Relaxed structures: monolayer antimonene on Ag(111)

The learned potential PET-MAD placed the sheet on the contact. DFT then relaxed the sheet and the contact's outer planes.

The sheet on a slab of the contact (Ag80Sb20), relaxed in r2SCAN+rVV10:
100
Lattice="-2.0353 10.5758 0 -12.2119 -7.0505 0 0 0 25.4997" pbc="T T F"
Ag -9.769 -5.64 7.072
Ag -7.327 -4.23 7.072
Ag -12.11 -4.054 7.072
Ag -4.885 -2.82 7.072
Ag -9.668 -2.644 7.072
Ag -2.442 -1.41 7.072
Ag -7.225 -1.234 7.072
Ag -12.008 -1.058 7.072
Ag 0 0 7.072
Ag -4.783 0.176 7.072
Ag -9.566 0.352 7.072
Ag -2.341 1.586 7.072
Ag -7.124 1.763 7.072
Ag -11.907 1.939 7.072
Ag -4.681 3.173 7.072
Ag -9.464 3.349 7.072
Ag -2.239 4.583 7.072
Ag -7.022 4.759 7.072
Ag -4.58 6.169 7.072
Ag -2.137 7.579 7.072
Ag -11.364 -5.582 9.419
Ag -8.921 -4.172 9.419
Ag -6.479 -2.761 9.419
Ag -11.262 -2.585 9.419
Ag -4.037 -1.351 9.419
Ag -8.82 -1.175 9.419
Ag -1.594 0.059 9.419
Ag -6.377 0.235 9.419
Ag -11.16 0.411 9.419
Ag -3.935 1.645 9.419
Ag -8.718 1.821 9.419
Ag -13.501 1.998 9.419
Ag -1.493 3.055 9.419
Ag -6.276 3.232 9.419
Ag -11.059 3.408 9.419
Ag -3.833 4.642 9.419
Ag -8.616 4.818 9.419
Ag -1.391 6.052 9.419
Ag -6.174 6.228 9.419
Ag -3.731 7.638 9.419
Ag -10.516 -4.113 11.76
Ag -8.073 -2.703 11.76
Ag -12.856 -2.526 11.76
Ag -5.631 -1.293 11.76
Ag -10.414 -1.116 11.76
Ag -3.189 0.118 11.76
Ag -7.972 0.294 11.76
Ag -12.755 0.47 11.76
Ag -0.746 1.528 11.76
Ag -5.529 1.704 11.76
Ag -10.312 1.88 11.76
Ag -3.087 3.114 11.76
Ag -7.87 3.29 11.76
Ag -12.653 3.467 11.76
Ag -5.428 4.7 11.76
Ag -10.21 4.877 11.76
Ag -2.985 6.11 11.76
Ag -7.768 6.287 11.76
Ag -5.326 7.697 11.76
Ag -2.883 9.107 11.76
Ag -9.889 -5.642 14.096
Ag -7.439 -4.249 14.116
Ag -12.21 -4.056 14.09
Ag -5.002 -2.797 14.112
Ag -9.759 -2.624 14.125
Ag -2.541 -1.418 14.082
Ag -7.331 -1.224 14.093
Ag -12.123 -1.064 14.079
Ag -0.108 0.006 14.092
Ag -4.881 0.172 14.112
Ag -9.682 0.354 14.112
Ag -2.459 1.594 14.116
Ag -7.231 1.755 14.132
Ag -12.009 1.929 14.114
Ag -4.79 3.178 14.087
Ag -9.569 3.354 14.086
Ag -2.331 4.588 14.122
Ag -7.128 4.756 14.104
Ag -4.7 6.15 14.099
Ag -2.259 7.589 14.111
Sb -9.339 -4.339 16.643
Sb -3.241 6.207 16.642
Sb -3.233 -0.841 16.733
Sb -13.373 2.674 16.67
Sb -1.227 2.67 16.668
Sb -7.317 6.235 16.65
Sb -11.376 -0.839 16.753
Sb -7.311 -0.835 16.827
Sb -9.324 2.687 16.777
Sb -5.296 2.677 16.777
Sb -11.389 -3.225 18.338
Sb -13.453 0.343 18.347
Sb -1.16 0.327 18.337
Sb -11.391 3.905 18.349
Sb -3.218 3.887 18.348
Sb -5.269 7.357 18.341
Sb -7.313 -3.241 18.377
Sb -9.372 0.347 18.43
Sb -5.237 0.33 18.423
Sb -7.305 3.929 18.39

The sheet on a slab of the contact (Ag100Sb20), relaxed in r2SCAN+rVV10:
120
Lattice="-2.0353 10.5758 0 -12.2119 -7.0505 0 0 0 27.8914" pbc="T T F"
Ag -10.516 -4.113 7.085
Ag -8.073 -2.703 7.085
Ag -12.856 -2.526 7.085
Ag -5.631 -1.293 7.085
Ag -10.414 -1.116 7.085
Ag -3.189 0.118 7.085
Ag -7.972 0.294 7.085
Ag -12.755 0.47 7.085
Ag -0.746 1.528 7.085
Ag -5.529 1.704 7.085
Ag -10.312 1.88 7.085
Ag -3.087 3.114 7.085
Ag -7.87 3.29 7.085
Ag -12.653 3.467 7.085
Ag -5.428 4.7 7.085
Ag -10.21 4.877 7.085
Ag -2.985 6.11 7.085
Ag -7.768 6.287 7.085
Ag -5.326 7.697 7.085
Ag -2.883 9.107 7.085
Ag -9.769 -5.64 9.436
Ag -7.327 -4.23 9.436
Ag -12.11 -4.054 9.436
Ag -4.885 -2.82 9.436
Ag -9.668 -2.644 9.436
Ag -2.442 -1.41 9.436
Ag -7.225 -1.234 9.436
Ag -12.008 -1.058 9.436
Ag 0 0 9.436
Ag -4.783 0.176 9.436
Ag -9.566 0.352 9.436
Ag -2.341 1.586 9.436
Ag -7.124 1.763 9.436
Ag -11.907 1.939 9.436
Ag -4.681 3.173 9.436
Ag -9.464 3.349 9.436
Ag -2.239 4.583 9.436
Ag -7.022 4.759 9.436
Ag -4.58 6.169 9.436
Ag -2.137 7.579 9.436
Ag -11.364 -5.582 11.785
Ag -8.921 -4.172 11.785
Ag -6.479 -2.761 11.785
Ag -11.262 -2.585 11.785
Ag -4.037 -1.351 11.785
Ag -8.82 -1.175 11.785
Ag -1.594 0.059 11.785
Ag -6.377 0.235 11.785
Ag -11.16 0.411 11.785
Ag -3.935 1.645 11.785
Ag -8.718 1.821 11.785
Ag -13.501 1.998 11.785
Ag -1.493 3.055 11.785
Ag -6.276 3.232 11.785
Ag -11.059 3.408 11.785
Ag -3.833 4.642 11.785
Ag -8.616 4.818 11.785
Ag -1.391 6.052 11.785
Ag -6.174 6.228 11.785
Ag -3.731 7.638 11.785
Ag -10.516 -4.113 14.136
Ag -8.073 -2.703 14.136
Ag -12.856 -2.526 14.136
Ag -5.631 -1.293 14.136
Ag -10.414 -1.116 14.136
Ag -3.189 0.118 14.136
Ag -7.972 0.294 14.136
Ag -12.755 0.47 14.136
Ag -0.746 1.528 14.136
Ag -5.529 1.704 14.136
Ag -10.312 1.88 14.136
Ag -3.087 3.114 14.136
Ag -7.87 3.29 14.136
Ag -12.653 3.467 14.136
Ag -5.428 4.7 14.136
Ag -10.21 4.877 14.136
Ag -2.985 6.11 14.136
Ag -7.768 6.287 14.136
Ag -5.326 7.697 14.136
Ag -2.883 9.107 14.136
Ag -9.888 -5.638 16.477
Ag -7.437 -4.241 16.496
Ag -12.209 -4.049 16.471
Ag -5.002 -2.792 16.493
Ag -9.76 -2.62 16.505
Ag -2.539 -1.409 16.461
Ag -7.332 -1.216 16.473
Ag -12.123 -1.053 16.462
Ag -0.108 0.013 16.474
Ag -4.883 0.179 16.494
Ag -9.681 0.359 16.493
Ag -2.46 1.599 16.498
Ag -7.232 1.764 16.511
Ag -12.008 1.939 16.494
Ag -4.788 3.185 16.467
Ag -9.57 3.362 16.467
Ag -2.331 4.594 16.5
Ag -7.128 4.76 16.483
Ag -4.701 6.16 16.48
Ag -2.258 7.593 16.493
Sb -9.345 -4.347 19.036
Sb -7.319 6.226 19.037
Sb -3.239 6.207 19.036
Sb -11.378 -0.841 19.146
Sb -3.235 -0.843 19.119
Sb -13.38 2.675 19.063
Sb -1.225 2.675 19.06
Sb -7.312 -0.841 19.21
Sb -9.326 2.684 19.162
Sb -5.29 2.678 19.161
Sb -11.389 -3.228 20.731
Sb -13.452 0.341 20.737
Sb -1.166 0.329 20.726
Sb -11.393 3.894 20.741
Sb -3.217 3.884 20.739
Sb -5.274 7.353 20.725
Sb -7.316 -3.248 20.759
Sb -9.369 0.343 20.813
Sb -5.239 0.329 20.803
Sb -7.304 3.919 20.776
